Relaxed structures: amorphous Hf82Al10Mg8 oxynitride with 40% N

A learned potential made each cell by melting and quenching, and DFT then relaxed it at 0 K.

A cell of the glass, with its volume free (Al4Hf32Mg3N24O37), relaxed in r2SCAN+rVV10:
100
Lattice="10.8217 0 0 0 10.8217 0 0 0 10.8217" pbc="T T T"
O 3.346 6.522 0.014
O 10.547 8.968 0.126
N 3.039 0.704 0.214
Mg 0.512 5.297 0.2
Hf 5.399 5.587 0.232
O 7.709 1.872 0.279
Hf 2.802 2.835 0.314
Mg 8.712 8.217 0.297
O 7.831 10.023 0.276
O 6.877 7.25 0.526
O 0.609 1.698 0.573
N 4.284 8.879 0.738
Hf 8.594 3.678 0.78
O 4.505 3.877 0.935
O 10.411 4.275 1.67
O 1.057 6.652 1.695
O 7.347 4.725 1.785
Hf 3.664 10.474 1.826
Hf 3.173 7.43 1.888
Hf 7.85 0.512 1.972
O 9.126 7.236 1.959
Hf 0.024 8.483 2.08
N 5.053 6.218 2.221
N 1.92 9.328 2.165
O 5.826 10.719 2.204
O 9.077 2.159 2.266
N 2.161 3.464 2.302
O 9.355 10.075 2.376
Hf 0.282 2.219 2.483
Hf 7.317 6.585 2.628
Hf 4.034 4.464 2.825
Hf 0.924 5.109 3.135
N 2.74 5.943 3.567
N 3.969 8.746 3.648
O 3.664 0.513 3.843
O 0.754 0.787 3.824
N 7.148 8.453 3.847
O 7.616 0.361 4.089
O 5.052 3.327 4.131
N 0.002 8.753 4.189
Hf 5.659 9.914 4.192
O 0.118 3.309 4.293
Hf 1.886 9.721 4.285
Hf 8.981 9.641 4.407
N 7.699 5.717 4.529
O 10.662 5.863 4.617
Hf 3.638 7.187 4.901
Hf 4.272 1.845 5.255
N 7.89 3.091 5.383
Hf 9.525 4.329 5.535
Hf 6.326 4.43 5.503
Hf 7.152 7.357 5.588
N 5.092 6.093 5.711
N 2.013 8.078 5.721
Hf 0.619 1.644 5.751
N 5.685 0.499 5.926
Hf 10.726 7.465 5.933
O 9.598 0.264 6.024
O 2.518 2.377 6.066
N 8.816 8.421 6.113
O 5.462 8.627 6.074
O 1.718 10.724 6.126
Hf 7.704 1.333 6.205
O 4.899 3.235 6.796
N 10.517 3.035 6.915
N 9.817 5.712 7.2
Hf 2.111 9.212 7.43
Al 9.464 9.797 7.414
O 2.082 4.948 7.491
N 6.878 5.351 7.452
Hf 5.706 9.886 7.621
N 0.132 8.739 7.657
Hf 5.079 6.542 7.766
O 7.73 10.235 7.778
Hf 2.967 3.14 8.003
N 7.41 2.11 8.123
Hf 0.243 4.432 8.241
O 3.146 7.383 8.16
O 3.801 10.307 8.24
O 1.761 1.468 8.616
Hf 5.981 3.517 8.614
Hf 8.411 5.809 8.749
N 5.747 8.154 8.902
O 9.89 0.169 8.991
N 4.482 5.118 9.047
Al 2.624 5.797 9.189
N 4.338 2.449 9.367
O 9.096 7.551 9.361
Al 0.11 8.092 9.408
Hf 7.946 0.713 9.451
O 0.904 6.499 9.508
O 1.743 9.29 9.541
O 5.861 0.019 9.608
Al 4.16 0.676 9.573
N 1.838 4.047 9.833
Mg 3.423 8.337 9.84
O 9.662 4.536 9.89
Hf 0.937 0.32 9.981
O 7.068 4.579 10.083
Hf 6.068 9.013 10.731

A cell of the glass, with its volume free (Al4Hf31Mg3N24O35), relaxed in r2SCAN+rVV10:
97
Lattice="10.6938 0 0 0 10.6938 0 0 0 10.6938" pbc="T T T"
O 4.988 10.438 0.102
Al 8.283 2.401 0.247
Hf 9.864 7.87 0.203
O 8.185 0.571 0.272
O 3.565 2.079 0.891
Hf 0.882 4.946 1.044
O 4.524 6.998 1.072
O 2.923 9.391 1.05
N 2.904 4.667 1.559
O 0.912 6.961 1.56
N 6.863 5.685 1.803
O 6.599 9.341 1.752
O 10.535 0.365 1.888
N 8.481 2.528 2.085
O 0.863 3.072 2.095
N 9.166 8.261 2.104
Hf 4.464 10.496 2.203
O 9.935 5.169 2.281
Hf 7.625 0.364 2.381
Mg 2.525 8.008 2.478
Hf 2.78 2.907 2.827
Hf 4.513 5.658 2.793
N 5.904 1.132 2.906
Hf 8.134 4.477 2.927
Hf 7.248 7.655 2.913
O 2.997 0.896 3.155
Hf 10.226 2.036 3.205
Hf 10.307 7.035 3.307
O 4.567 3.699 3.478
Mg 10.387 9.852 3.593
N 4.144 9.249 3.726
N 3.045 6.429 3.806
O 8.826 0.433 3.972
O 8.422 6.243 3.987
N 1.261 8.598 4
N 5.84 6.586 4.229
O 6.93 9.093 4.332
O 0.69 0.785 4.515
Hf 5.514 2.187 4.56
O 2.107 3.374 4.739
O 7.071 3.711 4.652
Hf 2.525 10.184 4.743
N 9.74 3.304 4.758
O 9.481 8.577 4.884
O 0.111 6.15 5.156
Hf 2.014 7.063 5.34
Hf 5.18 8.289 5.289
N 4.002 1.294 5.795
Hf 0.57 4.21 5.818
Hf 6.713 5.544 5.78
Hf 8.063 10.024 5.785
N 6.793 1.181 5.864
Hf 8.318 2.503 6.044
N 3.239 8.527 6.203
Al 0.441 1.085 6.284
Al 9.737 7.574 6.34
O 9.412 0.894 6.6
Hf 3.199 2.98 6.694
O 8.295 6.517 6.685
O 1.472 10.462 6.703
N 5.075 4.103 6.756
N 2.354 5.255 6.855
N 6.297 9.381 6.896
N 5.678 6.85 6.967
Hf 5.332 0.402 7.217
N 1.104 2.561 7.169
N 0.599 7.574 7.333
O 8.85 8.899 7.291
O 7.759 3.769 7.499
O 10.337 4.744 7.649
Hf 4.174 5.864 7.775
Hf 2.062 8.927 7.792
Hf 7.302 7.834 8.051
Hf 5.926 3.259 8.531
Hf 1.179 5.996 8.487
O 6.336 1.289 8.676
N 3.865 2.377 8.712
O 3.642 9.935 8.724
Al 0.775 2.73 9.003
Hf 8.95 4.525 9.063
N 2.835 7.197 9.062
O 7.636 6.05 9.253
N 4.914 4.905 9.535
O 5.848 7.976 9.699
O 1.394 1.184 9.813
N 1.587 4.214 9.815
N 9.782 2.647 9.854
O 8.29 8.51 9.904
Hf 3.426 0.842 9.971
O 10.265 5.95 10.112
O 7.26 3.609 10.168
O 0.241 9.364 10.162
Hf 3.96 8.401 10.342
Hf 3.438 3.828 10.473
Mg 6.845 9.754 10.483
Hf 6.176 6.102 10.633
Hf 10.369 0.478 10.667

A cell of the glass, with its volume free (Al4Hf32Mg3N24O37), relaxed in r2SCAN+rVV10:
100
Lattice="10.7277 0 0 0 10.7277 0 0 0 10.7277" pbc="T T T"
O 1.457 0.731 0.336
N 9.618 9.227 0.423
Hf 8.136 7.674 0.576
O 4.371 10.055 0.594
Hf 5.179 8.148 0.848
Hf 10.483 5.061 0.923
Hf 10.537 1.847 1.043
O 3.948 1.746 1.073
O 6.161 3.566 1.14
Hf 2.708 6.458 1.272
Mg 2.333 9.747 1.313
N 8.418 1.388 1.41
O 9.255 6.399 1.647
N 4.406 5.316 1.776
Al 4.62 0.33 2.135
Al 10.051 9.802 2.06
O 6.576 7.459 2.206
N 3.476 8.079 2.151
Hf 4.337 3.321 2.288
O 10.44 3.454 2.271
O 1.321 5.573 2.474
O 0.142 0.586 2.624
O 0.585 8.73 2.678
O 5.998 9.961 2.746
Hf 7.493 0.71 3.013
O 2.389 2.836 2.978
O 3.16 10.552 3.045
O 5.528 1.704 3.182
O 8.638 9.547 3.165
Hf 5.929 5.782 3.5
Al 7.065 8.666 3.62
Hf 1.028 4.164 3.823
Hf 1.86 1.111 4.025
O 4.672 4.123 4.145
Hf 3.343 8.41 4.172
O 7.411 7.076 4.399
N 4.652 6.852 4.613
Hf 0.033 8.689 4.57
N 7.865 1.69 4.75
O 10.073 4.838 4.805
N 7.088 4.373 4.88
Hf 5.822 2.674 5.11
O 1.689 7.589 5.074
O 1.157 10.229 5.05
O 6.969 9.512 5.246
N 0.543 2.376 5.265
N 2.185 4.781 5.461
N 3.15 1.484 5.584
Hf 9.264 2.995 5.578
Hf 8.378 5.785 5.609
O 4.412 9.349 5.579
O 9.94 7.23 5.758
O 9.579 9.809 5.963
Hf 4.064 5.499 6.059
Hf 7.659 0.34 6.435
Hf 0.908 6.119 6.534
Hf 2.178 2.948 6.631
N 5.863 1.289 6.715
O 4.525 3.631 6.73
Hf 6.058 8.362 6.785
Hf 3.798 0.026 6.919
Hf 0.347 0.319 6.908
O 9.276 1.633 7.15
N 9.034 4.407 7.25
O 7.704 6.94 7.185
O 5.195 6.576 7.438
Hf 9.256 8.41 7.507
O 2.021 10.043 7.451
O 2.759 6.437 7.559
O 1.004 4.482 7.856
O 0.335 7.394 7.991
N 7.503 9.601 7.96
N 1.217 1.829 8.185
N 4.704 9.075 8.175
Hf 5.349 2.546 8.389
Al 3.981 7.415 8.519
N 10.259 9.908 8.6
Hf 10.299 3.158 8.671
Hf 7.999 5.423 8.841
N 3.915 1.046 8.862
N 6.553 4.031 9.165
Mg 2.22 5.228 9.224
Mg 1.517 10.509 9.301
N 6.782 1.272 9.521
O 8.986 7.27 9.454
N 3.745 3.851 9.578
Hf 5.49 10.384 9.586
Hf 8.533 10.495 9.794
O 9.537 1.632 9.903
Hf 0.277 7.989 9.949
Hf 2.71 2.179 10.127
N 9.131 4.283 10.175
N 4.038 6.843 10.264
O 1.927 8.925 10.324
O 6.758 6.405 10.439
O 0.883 3.297 10.543
Hf 5.231 5.025 10.505
N 1.09 6.212 10.603
Hf 7.614 2.767 10.664
N 6.822 9.234 10.706

A cell of the glass, with its volume free (Al4Hf31Mg3N24O35), relaxed in r2SCAN+rVV10:
97
Lattice="10.6732 0 0 0 10.6732 0 0 0 10.6732" pbc="T T T"
Hf 0.037 3.997 0.212
O 6.167 6.967 0.208
O 6.988 4.25 0.294
N 3.44 10.074 0.596
Hf 1.885 8.694 0.683
O 6.649 1.741 1.004
Hf 2.808 5.574 1.041
N 9.22 7.397 1.246
Hf 2.226 1.106 1.353
O 4.185 1.806 1.353
Hf 9.549 9.435 1.402
Hf 5.314 0.069 1.538
O 7.56 10.137 1.629
Hf 8.042 3.123 1.655
N 0.854 10.036 1.715
O 9.338 4.7 1.828
O 1.214 4.623 1.901
N 1.839 7.209 2.121
Hf 5.989 7.5 2.203
Hf 10.644 6.32 2.326
O 4.377 6.366 2.403
O 9.237 1.894 2.751
N 4.855 9.074 2.902
N 1.488 1.431 3.165
O 7.041 3.69 3.423
N 9.642 9.758 3.519
Hf 8.005 0.47 3.595
N 5.891 0.979 3.553
Al 0.83 10.297 3.623
Hf 3.247 7.643 3.655
N 7.103 6.876 3.77
O 4.178 3.517 4.019
Al 5.701 2.71 4.19
Hf 8.359 5.165 4.221
N 10.044 6.633 4.22
Hf 0.151 2.153 4.438
O 1.799 8.955 4.524
O 7.156 9.595 4.631
Hf 8.835 8.408 4.823
Hf 5.197 10.156 4.805
O 9.574 3.742 4.896
N 2.634 6.299 5.086
O 8.732 1.276 5.313
O 0.689 0.46 5.394
O 4.552 8.136 5.387
Hf 3.263 4.323 5.486
O 1.233 3.579 5.561
Hf 0.819 7.24 5.625
Hf 6.276 6.873 5.667
O 3.622 0.426 5.765
O 6.001 2.555 6.014
N 7.975 5.573 6.112
N 4.962 5.474 6.258
N 10.142 8.533 6.421
O 7.55 8.15 6.575
Hf 1.938 10.144 6.614
Al 3.738 6.978 6.695
O 6.017 0.007 6.836
Hf 10.251 4.143 6.813
Mg 6.538 4.292 6.935
Hf 7.639 1.46 6.963
O 3.428 3.107 7.142
O 2.271 8.069 7.156
O 0.216 6.029 7.29
Mg 8.929 6.906 7.394
Hf 4.56 1.468 7.541
O 8.497 3.265 7.555
O 0.751 0.054 8.124
O 3.163 5.723 8.063
N 5.106 7.883 8.11
Hf 6.863 9.179 8.148
O 3.425 10.494 8.134
N 8.322 0.039 8.233
N 0.587 3.162 8.268
Mg 9.994 9.364 8.543
O 6.735 5.196 8.718
Hf 1.503 6.834 8.831
N 6.465 2.242 8.862
Hf 2.531 3.664 8.97
O 8.33 7.854 9.051
Hf 5.013 6.11 9.237
Hf 0.006 1.497 9.307
Al 7.885 3.719 9.301
O 3.802 2.082 9.353
Hf 4.17 9.28 9.494
O 9.25 5.056 9.578
N 0.649 8.319 9.817
N 5.989 10.066 9.995
Hf 7.704 0.722 10.143
N 1.438 5.248 10.099
O 3.311 7.332 10.234
N 9.027 2.537 10.39
N 4.092 4.563 10.409
O 9.58 10.554 10.395
Hf 5.244 2.872 10.55
Hf 8.121 6.448 10.47
N 1.305 2.322 10.649

A cell of the glass, with its volume free (Al4Hf32Mg3N24O37), relaxed in r2SCAN+rVV10:
100
Lattice="10.9241 0 0 0 10.9241 0 0 0 10.9241" pbc="T T T"
O 3.157 1.579 0.012
Hf 7.275 3.847 0.055
N 9.465 2.891 0.266
N 6.713 1.759 0.368
O 7.111 9.313 0.465
Al 0.138 10.539 0.526
Hf 1.753 8.012 0.564
O 1.893 3.564 0.911
O 5.432 7.312 0.88
O 9.305 0.194 1.232
Hf 5.169 9.337 1.221
O 0.948 0.916 1.609
O 0.771 6.547 1.638
O 9.116 7.758 1.615
N 0.368 9.175 1.744
N 7.164 4.872 1.83
Hf 2.886 2.016 1.982
Hf 10.106 2.079 2.033
N 3.269 8.662 2.146
Hf 8.223 9.484 2.07
O 4.637 2.909 2.248
Hf 1.629 4.814 2.431
Hf 6.336 1.753 2.504
Hf 5.826 6.211 2.594
O 10.494 4.062 2.656
N 3.641 5.66 2.737
N 6.182 10.609 2.733
Hf 1.927 10.035 2.839
Hf 10.688 7.65 3.043
O 3.419 0.449 3.204
N 8.278 2.248 3.194
Hf 8.628 4.524 3.182
O 6.866 7.976 3.277
N 2.203 3.174 3.641
O 9.195 6.39 3.936
N 9.298 9.627 3.993
O 10.666 1.505 4.1
Hf 4.214 3.936 4.149
O 0.967 6.145 4.146
Hf 2.926 7.189 4.057
N 1.405 8.761 4.299
O 5.766 2.482 4.442
N 6.056 5.187 4.462
Hf 5.259 10.012 4.585
Hf 8.835 0.709 4.764
Al 1.025 2.447 4.908
O 4.564 8.135 5.002
Hf 8.037 8.155 4.993
O 8.872 4.256 5.23
N 3.475 5.69 5.367
Hf 6.999 3.67 5.628
Hf 10.92 9.451 5.619
N 7.04 10.024 5.592
Hf 10.405 5.598 5.693
O 0.704 3.924 5.883
N 9.939 7.712 5.996
O 1.579 1.254 6.116
O 3.83 3.206 6.082
O 4.645 0.199 6.199
O 7.72 1.783 6.196
Hf 5.19 6.297 6.327
O 9.957 0.253 6.358
O 7.103 7.181 6.449
Hf 2.446 4.743 6.811
Hf 6.557 0.471 7.107
Hf 3.282 1.493 7.134
N 6.379 4.706 7.234
O 1.046 6.173 7.337
N 0.715 9.361 7.503
O 9.501 5.354 7.616
Hf 0.338 0.38 8.018
N 3.96 5.766 8.07
Hf 10.681 7.715 8.064
Hf 7.77 6.353 8.262
O 5.178 1.677 8.405
N 2.881 3.333 8.366
Hf 4.949 3.845 8.446
N 2.217 0.753 8.703
O 10.863 2.316 8.663
O 6.149 7.477 8.923
N 7.24 0.046 8.961
N 8.857 7.901 8.954
O 8.033 2.832 9.077
Hf 9.791 3.939 9.202
Mg 1.812 5.988 9.268
Mg 7.267 9.027 9.475
Hf 1.719 2.709 9.829
O 0.685 4.523 9.754
O 10.324 0.017 9.854
Al 5.782 0.77 9.968
Hf 4.851 6.468 10.007
O 0.463 7.345 9.976
O 8.474 5.38 10.077
Al 3.027 10.921 10.126
Hf 8.571 1.172 10.224
N 5.543 4.587 10.191
O 2.988 6.775 10.55
N 4.679 10.284 10.453
O 1.752 9.912 10.738
Mg 9.496 7.037 10.766

A cell of the glass, with its volume free (Al3Hf33Mg4N25O37), relaxed in r2SCAN+rVV10:
102
Lattice="10.9419 0 0 0 10.9419 0 0 0 10.9419" pbc="T T T"
N 9.117 1.592 0.05
Hf 10.879 2.725 0.23
O 0.572 0.629 0.36
Hf 6.102 9.517 0.364
N 6.81 7.484 0.515
Hf 5.217 6.17 0.586
O 1.11 6.841 0.588
O 3.396 2.357 0.824
O 5.703 4.181 0.778
O 7.951 10.156 0.775
O 10.328 9.312 1.082
Hf 8.752 7.913 1.226
O 2.495 10.274 1.244
N 3.841 7.608 1.373
N 6.362 1.869 1.692
O 2.901 4.914 1.696
N 9.809 6.309 1.903
Hf 8.317 1.07 2.005
N 0.682 3.386 1.978
O 5.239 10.128 2.102
Hf 0.73 5.514 2.212
Hf 0.601 10.43 2.199
Hf 6.703 3.792 2.538
O 8.591 3.101 2.614
Hf 2.594 3.084 2.794
O 5.655 5.708 2.77
Hf 3.549 9.246 2.752
N 10.149 0.771 2.962
N 8.034 8.024 3.203
Hf 5.47 0.837 3.278
O 3.45 1.39 3.276
Hf 3.592 6.164 3.275
O 1.696 6.867 3.513
Hf 10.425 2.746 3.73
N 7.378 0.315 3.776
N 1.744 9.772 3.78
Hf 9.492 6.465 4.011
O 5.923 2.815 4.128
N 10.873 4.897 4.093
Hf 6.555 7.118 4.197
N 4.448 7.779 4.208
O 1.357 2.331 4.351
N 3.209 4.412 4.355
O 4.325 10.481 4.463
Hf 8.389 9.659 4.598
N 7.792 5.546 4.79
O 10.22 8.226 4.781
Hf 2.537 0.685 5.146
Hf 1.316 8.359 5.311
Mg 7.517 1.679 5.417
O 9.268 2.66 5.459
Hf 1.42 4.937 5.579
N 6.814 8.741 5.585
Hf 4.641 3.515 5.674
Hf 4.742 9.058 5.816
N 3.695 1.917 6.251
N 2.093 6.681 6.302
O 2.715 9.701 6.334
N 8.57 10.929 6.251
O 0.855 0.689 6.398
Hf 8.502 4.42 6.472
O 6.642 3.231 6.667
N 10.257 5.452 6.823
O 0.364 8.694 7.121
Hf 10.022 1.038 7.176
O 1.581 3.76 7.175
N 4.412 4.939 7.167
O 5.416 10.537 7.203
O 4.498 7.982 7.538
Hf 7.318 9.865 7.557
O 8.366 8.124 7.711
Mg 1.404 10.204 7.79
Hf 10.215 7.26 7.856
O 7.629 5.41 8.036
Hf 3.325 6.472 7.951
Mg 2.806 2.393 8.066
N 9.493 2.841 8.172
Hf 5.895 4.25 8.411
Hf 0.139 4.177 8.498
O 2.737 0.35 8.774
Hf 4.319 9.837 8.79
O 10.76 10.831 8.757
O 8.247 0.274 8.906
O 0.635 6.201 9.014
Hf 7.339 7.2 9.308
N 6.267 9.03 9.288
Al 8.35 2.022 9.374
O 4.276 3.197 9.38
O 6.792 2.711 9.542
O 2.827 8.549 9.518
O 5.77 5.91 9.591
N 1.425 2.835 9.773
N 9.33 7.449 10.03
O 3.321 5.952 10.085
Hf 9.736 10.64 10.427
N 4.758 0.152 10.47
O 10.299 4.561 10.517
Mg 2.921 4.062 10.64
Al 10.646 6.315 10.597
Hf 2.576 0.783 10.732
Hf 5.344 2.149 10.856
Al 2.637 7.423 10.881
